Relaxed crystal structures

Li2NiO3 (Fddd), relaxed in r2SCAN+U:
{"group": "Fddd", "origin": 2, "cell": {"a": 5.657, "b": 7.967, "c": 16.719}, "sites": [["Li", "16g", 0.125, 0.125, 0.0438], ["Li", "16g", 0.125, 0.125, 0.8754], ["Ni", "16g", 0.125, 0.125, 0.7085], ["O", "16e", 0.8467, 0.125, 0.125], ["O", "32h", 0.6368, 0.3598, 0.0357]]}

Li4Ni5O12 (C2/c), relaxed in r2SCAN+U:
{"group": "C2/c", "cell": {"a": 7.956, "b": 7.956, "c": 12.553, "beta": 107.65}, "sites": [["Li", "4a", 0, 0, 0], ["Li", "4e", 0, 0.8874, 0.25], ["Li", "8f", 0.162, 0.6241, 0.0752], ["Ni", "4c", 0.25, 0.25, 0], ["Ni", "8f", 0.3341, 0.0069, 0.1666], ["Ni", "8f", 0.0861, 0.2551, 0.1666], ["O", "8f", 0.2548, 0.0187, 0.0147], ["O", "8f", 0.0257, 0.2489, 0.0153], ["O", "8f", 0.1058, 0.0255, 0.1697], ["O", "8f", 0.3161, 0.2418, 0.1567], ["O", "8f", 0.3536, 0.7719, 0.174], ["O", "8f", 0.5747, 0.9925, 0.1757]]}

Bi2NiO6 (P321), relaxed in r2SCAN+U:
{"group": "P321", "cell": {"a": 9.188, "c": 4.634}, "sites": [["Ni", "3e", 0.6441, 0, 0], ["Bi", "1a", 0, 0, 0], ["Bi", "2d", "1/3", "2/3", 0.5171], ["Bi", "3f", 0.3097, 0, 0.5], ["O", "6g", 0.0961, 0.873, 0.7651], ["O", "6g", 0.4643, 0.5735, 0.7529], ["O", "6g", 0.2168, 0.7733, 0.2663]]}

Bi2NiO6 (P321), relaxed in r2SCAN+U:
{"group": "P321", "cell": {"a": 8.976, "c": 4.747}, "sites": [["Ni", "1a", 0, 0, 0], ["Ni", "2d", "1/3", "2/3", 0.5036], ["Bi", "3e", 0.6389, 0, 0], ["Bi", "3f", 0.3036, 0, 0.5], ["O", "6g", 0.092, 0.8768, 0.7693], ["O", "6g", 0.4604, 0.5789, 0.7391], ["O", "6g", 0.2227, 0.7715, 0.2667]]}
